Relaxed structures: amorphous Al43Te57 oxide

A learned potential made each cell by melting and quenching, and DFT then relaxed it at 0 K.

A cell of the glass, with its volume free (Al16O66Te21), relaxed in r2SCAN+rVV10:
103
Lattice="11.2378 0 0 0 11.2378 0 0 0 11.2378" pbc="T T T"
O 9.226 5.583 0.026
Te 9.338 0.308 0.08
O 3.132 9.928 0.262
O 8.966 2.805 0.367
O 5.744 5.484 0.433
O 2.912 4.805 0.542
O 9.866 9.781 0.534
O 3.131 1.214 0.746
Al 4.93 1.377 0.66
Te 0.679 9.021 0.754
O 10.76 7.465 0.966
O 2.044 7.564 0.998
Al 3.806 8.316 1.06
O 5.097 3.044 1.186
Te 8.935 7.05 1.175
O 5.585 8.58 1.155
O 7.993 0.33 1.425
O 10.668 1.013 1.5
O 5.139 0.037 1.737
Al 2.41 5.99 1.844
Al 3.331 10.892 1.827
O 0.704 5.297 1.916
O 4.072 6.7 1.942
Te 10.45 2.767 2.191
Al 6.112 9.823 2.223
O 7.231 4.472 2.407
Te 5.842 6.023 2.374
O 3.306 9.271 2.618
O 7.779 9.252 2.717
O 9.351 6.223 2.807
Te 6.995 2.679 2.901
O 2.494 0.4 3.271
O 8.888 2.455 3.256
O 0.2 8.832 3.348
Te 8.821 10.688 3.329
Te 0.052 6.085 3.493
Te 2.57 2.24 3.613
O 4.905 4.976 3.637
O 0.227 2.149 3.726
O 2.267 5.9 3.706
O 5.425 9.865 3.881
O 7.387 0.296 4.214
O 4.417 2.063 4.172
O 10.727 4.471 4.267
Al 3.855 9.104 4.307
Al 3.734 5.83 4.724
O 6.819 3.16 4.761
O 4.455 7.455 4.888
Te 0.469 9.815 4.878
O 9.423 9.727 4.997
O 2.28 9.143 5.255
Al 6.059 10.739 5.279
O 1.926 2.339 5.422
Al 0.219 3.215 5.363
Te 5.313 2.77 5.907
O 3.621 4.815 6.122
O 4.445 9.603 6.106
O 6.675 6.622 6.213
Al 5.672 8.102 6.174
O 6.917 9.451 6.177
O 5.78 0.958 6.263
O 10.168 2.463 6.344
O 0.049 8.649 6.353
O 0.847 4.553 6.525
Te 0.326 6.671 6.589
Al 8.621 9.707 6.57
Te 7.802 5.249 6.772
O 2.128 7.01 6.913
Al 3.07 8.617 6.929
O 8.698 0.184 7.084
O 6.496 3.931 7.161
Al 2.433 4.373 7.313
Te 2.816 0.942 7.466
O 1.051 0.328 7.638
O 8.709 8.262 7.588
O 4.651 7.732 7.675
Te 9.846 1.445 7.882
O 2.695 2.726 7.975
O 10.977 6.842 8.416
O 2.495 9.507 8.39
O 10.423 9.877 8.512
O 8.062 5.684 8.563
O 8.376 2.373 8.701
O 1.914 4.991 8.922
Al 0.868 10.195 8.983
Te 6.512 0.166 9.086
Te 9.776 8.222 9.13
O 4.67 5.53 9.311
O 5.288 9.982 9.308
O 3.211 0.569 9.358
O 10.335 3.983 9.388
Te 5.386 7.252 9.379
Al 3.607 9.817 9.798
O 7.841 10.496 10.032
Te 8.519 3.948 10.149
O 0.644 8.659 10.121
Te 0.766 4.593 10.31
O 3.922 7.983 10.297
O 0.824 0.01 10.396
O 5.882 1.309 10.443
Al 2.01 1.235 10.625
O 1.236 2.804 10.578
Te 4.49 4.208 10.924

A cell of the glass, with its volume free (Al16O66Te21), relaxed in r2SCAN+rVV10:
103
Lattice="11.3148 0 0 0 11.3148 0 0 0 11.3148" pbc="T T T"
O 11.271 7.117 0.205
O 5.639 1.39 0.343
Te 8.853 1.926 0.431
O 2.846 8.421 0.358
Al 5.469 3.27 0.481
O 6.728 4.76 0.548
O 5.259 10.214 0.46
Al 1.685 9.718 0.564
Te 7.707 8.643 0.953
O 9.621 9.209 0.977
O 3.892 3.894 1.09
O 8.591 6.738 1.079
O 10.709 4.948 1.345
O 10.455 2.365 1.465
Al 10.266 6.632 1.73
Te 4.761 0.162 1.769
Te 3.965 8.003 1.815
O 1.534 3.563 2.171
O 0.996 10.045 2.151
O 6.121 3.122 2.312
Te 7.422 4.454 2.546
O 6.464 11.302 2.537
O 3.953 9.732 2.623
Al 10.533 9.657 2.612
O 11.074 7.884 2.732
O 9.787 11.286 2.72
Te 11.041 3.656 2.764
O 2.552 7.347 2.792
Te 3.366 3.489 2.93
O 6.597 6.179 3.156
O 9.775 6.012 3.525
O 3.622 5.192 3.595
O 8.986 8.846 3.694
O 8.431 1.982 3.754
Al 6.884 1.022 3.899
O 2.023 0.457 4.096
O 11.292 1.969 4.101
Te 1.828 9.923 4.198
Te 9.758 0.767 4.411
O 11.219 9.798 4.425
O 5.421 1.606 4.523
Al 2.869 6.633 4.472
Te 10.455 7.533 4.523
O 7.401 4.338 4.587
O 2.266 3.309 4.892
O 1.111 7.195 4.949
O 7.71 11.143 4.925
Te 7.349 6.24 4.989
O 3.9 7.882 5.039
O 6.551 8.33 4.997
Al 7.918 9.428 4.987
Al 1.597 1.717 5.294
Al 5.091 8.602 5.999
Al 4.824 1.842 6.079
O 2.793 5.816 6.151
Al 2.944 4.114 6.321
O 5.995 5.945 6.311
O 1.717 10.2 6.328
O 4.559 10.301 6.265
O 3.151 1.282 6.364
O 4.619 3.593 6.403
O 0.36 5.259 6.432
Te 10.378 3.881 6.605
O 8.702 9.23 6.562
O 0.637 2.227 6.721
Te 1.291 6.892 7.119
O 9.06 5.063 7.322
O 5.936 1.49 7.407
O 10.801 7.801 7.382
Te 3.134 10.803 7.405
O 5.83 8.199 7.609
Te 5.96 4.542 7.705
Te 7.639 0.978 7.94
O 8.44 2.673 7.875
O 2.465 3.718 8.02
Te 9.077 8.142 8.027
O 3.298 8.882 8.325
Al 1.066 2.562 8.44
O 10.812 3.597 8.491
O 4.525 5.449 8.503
O 0.918 0.87 9.036
Al 8.891 4.202 8.975
O 1.07 6.222 9.007
O 9.564 9.539 9.144
Te 4.95 8.581 9.201
O 5.613 10.367 9.19
O 7.288 5.106 9.289
O 7.259 1.143 9.762
Te 3.239 4.295 9.804
O 4.821 3.309 10.032
O 9.539 5.715 9.97
O 1.907 2.847 10.163
Te 0.07 5.538 10.545
O 9.063 3.325 10.585
Al 6.276 11.216 10.637
O 7.186 7.684 10.663
O 9.843 0.697 10.764
Al 9.763 10.211 10.758
Te 1.038 0.909 10.909
Al 7.755 5.942 10.857
O 0.298 10.278 10.891
O 7.814 10.272 11.115
O 2.604 11.199 11.305
